Relaxed structures: P4/nmm NdOBr(001) on F-43m CdTe(100)

5 cells of NdOBr(001) on 4 of CdTe(100), with [2-10] along [01-1]; the film is strained by +2.0% and +2.0% in the plane and −3.3% along its normal. The learned potential PET-MAD placed the film on the substrate, for up to three pairs of terminations. DFT then relaxed up to 6 Å on each side of the interface, with the rest of the substrate held and the rest of the film rigid, and the same atoms of each slab alone.

The interface (30 Br, 28 Cd, 30 Nd, 30 O and 28 Te atoms), relaxed in r2SCAN+rVV10:
146
Lattice="0 9.2304 0 -9.2304 0 0 0 0 57.6" pbc="T T F"
Cd -6.926 2.304 7.098
Te -4.296 2.308 7.13
Te -0.323 2.311 7.134
Te -8.912 6.923 7.13
Te -4.938 6.926 7.134
Cd -2.311 6.919 7.098
Cd -4.615 0.003 8.814
Cd 0 0.001 8.81
Cd -4.615 4.616 8.81
Cd 0 4.618 8.814
Te -6.925 0.015 10.46
Te -6.922 4.602 10.46
Te -2.309 4.63 10.46
Te -2.307 9.217 10.46
Cd -6.923 2.308 12.085
Cd -2.308 2.308 12.085
Cd -6.923 6.923 12.085
Cd -2.308 6.923 12.085
Te -4.615 2.308 13.717
Te 0 2.308 13.717
Te -4.615 6.923 13.717
Te 0 6.923 13.717
Cd -4.615 0 15.349
Cd 0 0 15.349
Cd -4.615 4.615 15.349
Cd 0 4.615 15.349
Te -6.923 0 16.98
Te -2.308 0 16.98
Te -6.923 4.615 16.98
Te -2.308 4.615 16.98
Cd -6.923 2.308 18.612
Cd -2.308 2.308 18.612
Cd -6.923 6.923 18.612
Cd -2.308 6.923 18.612
Te -4.615 2.308 20.244
Te 0 2.308 20.244
Te -4.615 6.923 20.244
Te 0 6.923 20.244
Cd -4.615 0 21.876
Cd 0 0 21.876
Cd -4.615 4.615 21.876
Cd 0 4.615 21.876
Te -2.325 0.007 23.509
Te -6.902 0.052 23.49
Te -6.933 4.597 23.497
Te -2.293 4.558 23.511
Cd -6.937 6.949 25.069
Cd -2.368 6.894 25.104
Cd -6.848 2.324 25.196
Cd -2.263 2.273 25.222
Te -0.029 7.204 26.719
Te -4.681 6.635 26.78
Te -9.146 1.919 26.866
Te -4.56 2.69 26.902
Cd -9.13 4.571 26.976
Cd -4.693 0.04 27.127
Br -7.373 4.081 30.243
Br -5.494 0.258 30.252
Br -1.841 2.163 30.317
Br -3.559 5.847 30.342
Br -9.189 7.75 30.392
Nd -8.277 1.251 31.871
Nd -4.547 3.106 31.861
Nd -0.878 4.952 31.899
Nd -6.415 6.788 31.881
Nd -2.708 8.63 31.899
O -0.874 0.338 33.038
O -3.651 1.253 33.01
O -6.411 2.176 32.975
O -9.18 3.096 33.014
O -2.722 4.017 33.033
O -5.487 4.939 33.003
O -8.249 5.864 33.029
O -4.569 7.715 33.017
O -7.328 8.646 33.015
O -1.793 6.792 33.05
Nd -5.491 0.337 34.155
Nd -1.801 2.177 34.169
Nd -7.328 4.013 34.153
Nd -3.648 5.867 34.166
Nd -9.171 7.716 34.169
Br -8.257 1.253 35.633
Br -4.564 3.099 35.633
Br -0.872 4.945 35.633
Br -6.411 6.791 35.633
Br -2.718 8.637 35.633
Br -5.488 0.33 37.651
Br -1.796 2.176 37.651
Br -7.334 4.022 37.651
Br -3.642 5.868 37.651
Br -9.18 7.714 37.651
Nd -8.257 1.253 39.128
Nd -4.565 3.099 39.128
Nd -0.872 4.945 39.128
Nd -6.411 6.792 39.128
Nd -2.719 8.637 39.128
O -0.874 0.331 40.267
O -3.641 1.253 40.268
O -6.412 2.177 40.267
O -9.179 3.099 40.268
O -2.72 4.023 40.267
O -5.487 4.945 40.268
O -8.258 5.869 40.267
O -1.795 6.791 40.268
O -4.566 7.715 40.267
O -7.333 8.637 40.268
Nd -5.487 0.332 41.406
Nd -1.795 2.178 41.406
Nd -7.333 4.024 41.406
Nd -3.641 5.87 41.406
Nd -9.179 7.716 41.406
Br -8.257 1.253 42.884
Br -4.564 3.099 42.884
Br -0.872 4.945 42.884
Br -6.411 6.791 42.884
Br -2.718 8.637 42.884
Br -5.488 0.33 44.901
Br -1.796 2.176 44.901
Br -7.334 4.022 44.901
Br -3.642 5.868 44.901
Br -9.18 7.714 44.901
Nd -8.258 1.255 46.398
Nd -4.565 3.101 46.398
Nd -0.873 4.947 46.398
Nd -6.411 6.793 46.398
Nd -2.719 8.64 46.398
O -0.869 0.331 47.605
O -3.637 1.253 47.607
O -6.407 2.177 47.605
O -9.176 3.099 47.607
O -2.715 4.023 47.605
O -5.484 4.945 47.607
O -8.253 5.869 47.605
O -1.791 6.791 47.607
O -4.561 7.715 47.605
O -7.33 8.637 47.607
Nd -5.487 0.33 48.806
Nd -1.794 2.176 48.806
Nd -7.333 4.022 48.806
Nd -3.64 5.868 48.806
Nd -9.179 7.714 48.806
Br -8.257 1.252 50.404
Br -4.565 3.098 50.404
Br -0.873 4.944 50.404
Br -6.411 6.79 50.404
Br -2.719 8.636 50.404

The strained slab of P4/nmm NdOBr(001) alone (30 Br, 30 Nd and 30 O atoms), relaxed in r2SCAN+rVV10:
90
Lattice="0 9.2304 0 -9.2304 0 0 0 0 33.6" pbc="T T F"
Br -5.482 0.326 6.811
Br -1.79 2.172 6.811
Br -7.328 4.018 6.811
Br -3.636 5.864 6.811
Br -9.174 7.71 6.811
Nd -8.251 1.25 8.401
Nd -4.558 3.096 8.401
Nd -0.866 4.942 8.401
Nd -6.404 6.788 8.401
Nd -2.712 8.634 8.401
O -0.866 0.327 9.538
O -3.635 1.25 9.538
O -6.404 2.173 9.538
O -9.174 3.096 9.538
O -2.712 4.019 9.538
O -5.481 4.942 9.538
O -8.251 5.865 9.538
O -1.789 6.788 9.538
O -4.558 7.711 9.538
O -7.328 8.634 9.538
Nd -5.482 0.327 10.683
Nd -1.789 2.173 10.683
Nd -7.328 4.019 10.683
Nd -3.635 5.865 10.683
Nd -9.174 7.711 10.683
Br -8.251 1.249 12.166
Br -4.559 3.095 12.166
Br -0.867 4.941 12.166
Br -6.405 6.787 12.166
Br -2.713 8.633 12.166
Br -5.482 0.326 14.184
Br -1.79 2.172 14.184
Br -7.328 4.019 14.184
Br -3.636 5.865 14.184
Br -9.174 7.711 14.184
Nd -8.251 1.25 15.661
Nd -4.559 3.096 15.661
Nd -0.867 4.942 15.661
Nd -6.405 6.788 15.661
Nd -2.713 8.634 15.661
O -0.868 0.327 16.799
O -3.636 1.249 16.801
O -6.406 2.173 16.799
O -9.174 3.095 16.801
O -2.714 4.019 16.799
O -5.482 4.941 16.801
O -8.252 5.865 16.799
O -1.79 6.787 16.801
O -4.56 7.711 16.799
O -7.328 8.633 16.801
Nd -5.481 0.328 17.939
Nd -1.789 2.174 17.939
Nd -7.327 4.02 17.939
Nd -3.635 5.866 17.939
Nd -9.173 7.713 17.939
Br -8.251 1.249 19.417
Br -4.559 3.095 19.417
Br -0.867 4.941 19.417
Br -6.405 6.787 19.417
Br -2.713 8.633 19.417
Br -5.482 0.326 21.434
Br -1.79 2.172 21.434
Br -7.328 4.019 21.434
Br -3.636 5.865 21.434
Br -9.174 7.711 21.434
Nd -8.252 1.251 22.931
Nd -4.56 3.098 22.931
Nd -0.868 4.944 22.931
Nd -6.406 6.79 22.931
Nd -2.714 8.636 22.931
O -0.863 0.327 24.138
O -3.632 1.249 24.14
O -6.402 2.174 24.138
O -9.17 3.095 24.14
O -2.71 4.02 24.138
O -5.478 4.941 24.14
O -8.248 5.866 24.138
O -1.786 6.787 24.14
O -4.556 7.712 24.138
O -7.324 8.633 24.14
Nd -5.481 0.326 25.339
Nd -1.789 2.172 25.339
Nd -7.327 4.019 25.339
Nd -3.635 5.865 25.339
Nd -9.173 7.711 25.339
Br -8.252 1.248 26.937
Br -4.559 3.094 26.937
Br -0.867 4.94 26.937
Br -6.405 6.786 26.937
Br -2.713 8.632 26.937

The interface (30 Br, 28 Cd, 30 Nd, 30 O and 28 Te atoms), relaxed in r2SCAN+rVV10:
146
Lattice="0 9.2304 0 -9.2304 0 0 0 0 60.48" pbc="T T F"
Te -0.024 2.299 7.409
Te -4.64 6.915 7.409
Cd -9.229 0.595 9.48
Cd -9.217 4.02 9.47
Cd -4.614 5.21 9.48
Cd -4.602 8.635 9.47
Te -6.919 0.006 10.994
Te -2.306 0.007 11.005
Te -6.921 4.622 11.005
Te -2.304 4.622 10.994
Cd -6.899 2.311 12.649
Cd -2.283 6.926 12.649
Cd -2.329 2.32 12.651
Cd -6.945 6.935 12.651
Te -4.615 2.308 14.271
Te 0 2.308 14.271
Te -4.615 6.923 14.271
Te 0 6.923 14.271
Cd -4.615 0 15.903
Cd 0 0 15.903
Cd -4.615 4.615 15.903
Cd 0 4.615 15.903
Te -6.923 0 17.535
Te -2.308 0 17.535
Te -6.923 4.615 17.535
Te -2.308 4.615 17.535
Cd -6.923 2.308 19.167
Cd -2.308 2.308 19.167
Cd -6.923 6.923 19.167
Cd -2.308 6.923 19.167
Te -4.615 2.308 20.798
Te 0 2.308 20.798
Te -4.615 6.923 20.798
Te 0 6.923 20.798
Cd -4.615 0 22.43
Cd 0 0 22.43
Cd -4.615 4.615 22.43
Cd 0 4.615 22.43
Te -6.923 0 24.062
Te -2.308 0 24.062
Te -6.923 4.615 24.062
Te -2.308 4.615 24.062
Cd -7.004 2.319 25.626
Cd -2.229 2.297 25.625
Cd -6.94 6.901 25.765
Cd -2.294 6.946 25.766
Te -4.616 2.308 27.034
Te -0.003 2.317 27.272
Te -4.618 6.924 27.51
Te -0.001 6.931 27.587
Cd -4.965 0.172 28.861
Cd -4.278 4.444 28.862
Cd -8.548 0.112 28.973
Cd -0.693 4.524 28.973
Te -6.713 1.351 30.545
Te -2.521 3.291 30.554
Br -3.635 0.383 32.819
Br -5.604 4.272 32.816
Br 0 2.329 32.92
Br -1.792 6.194 32.855
Br -7.447 7.692 32.856
Nd -6.474 1.398 34.368
Nd -2.762 3.262 34.367
Nd -4.619 6.945 34.434
Nd -8.304 5.118 34.453
Nd -0.933 8.771 34.453
O -8.298 0.479 35.549
O -1.861 1.417 35.548
O -4.618 2.33 35.493
O -7.376 3.242 35.549
O -0.94 4.181 35.548
O -3.688 5.09 35.533
O -5.549 8.799 35.533
O -6.455 6.023 35.593
O -0.004 6.945 35.61
O -2.782 7.867 35.593
Nd -3.706 0.501 36.684
Nd -0.003 2.33 36.679
Nd -5.531 4.159 36.685
Nd -1.857 6.012 36.719
Nd -7.38 7.878 36.719
Br -6.465 1.407 38.172
Br -2.773 3.253 38.172
Br -8.311 5.099 38.172
Br -4.619 6.945 38.172
Br -0.927 8.791 38.172
Br -3.696 0.484 40.19
Br -0.004 2.33 40.19
Br -5.542 4.176 40.19
Br -1.85 6.022 40.19
Br -7.388 7.868 40.19
Nd -6.465 1.407 41.667
Nd -2.773 3.253 41.667
Nd -8.311 5.099 41.667
Nd -4.619 6.945 41.667
Nd -0.927 8.791 41.667
O -8.312 0.484 42.806
O -1.849 1.407 42.808
O -4.62 2.33 42.806
O -7.388 3.253 42.808
O -0.928 4.177 42.806
O -3.696 5.099 42.808
O -6.466 6.023 42.806
O -0.003 6.945 42.808
O -2.774 7.869 42.806
O -5.542 8.791 42.808
Nd -3.695 0.486 43.946
Nd -0.003 2.332 43.946
Nd -5.541 4.178 43.946
Nd -1.849 6.024 43.946
Nd -7.387 7.87 43.946
Br -6.465 1.407 45.423
Br -2.773 3.253 45.423
Br -8.311 5.099 45.423
Br -4.619 6.945 45.423
Br -0.927 8.791 45.423
Br -3.696 0.484 47.441
Br -0.004 2.33 47.441
Br -5.542 4.176 47.441
Br -1.85 6.022 47.441
Br -7.388 7.868 47.441
Nd -6.466 1.409 48.937
Nd -2.774 3.255 48.937
Nd -8.312 5.101 48.937
Nd -4.62 6.947 48.937
Nd -0.928 8.793 48.937
O -8.308 0.485 50.145
O -1.846 1.407 50.146
O -4.616 2.331 50.145
O -7.384 3.253 50.146
O -0.923 4.177 50.145
O -3.692 5.099 50.146
O -6.462 6.023 50.145
O 0 6.945 50.146
O -2.769 7.869 50.145
O -5.538 8.791 50.146
Nd -3.695 0.484 51.346
Nd -0.003 2.33 51.346
Nd -5.541 4.176 51.346
Nd -1.849 6.022 51.346
Nd -7.387 7.868 51.346
Br -6.466 1.406 52.943
Br -2.773 3.252 52.943
Br -8.312 5.098 52.943
Br -4.619 6.944 52.943
Br -0.927 8.79 52.943
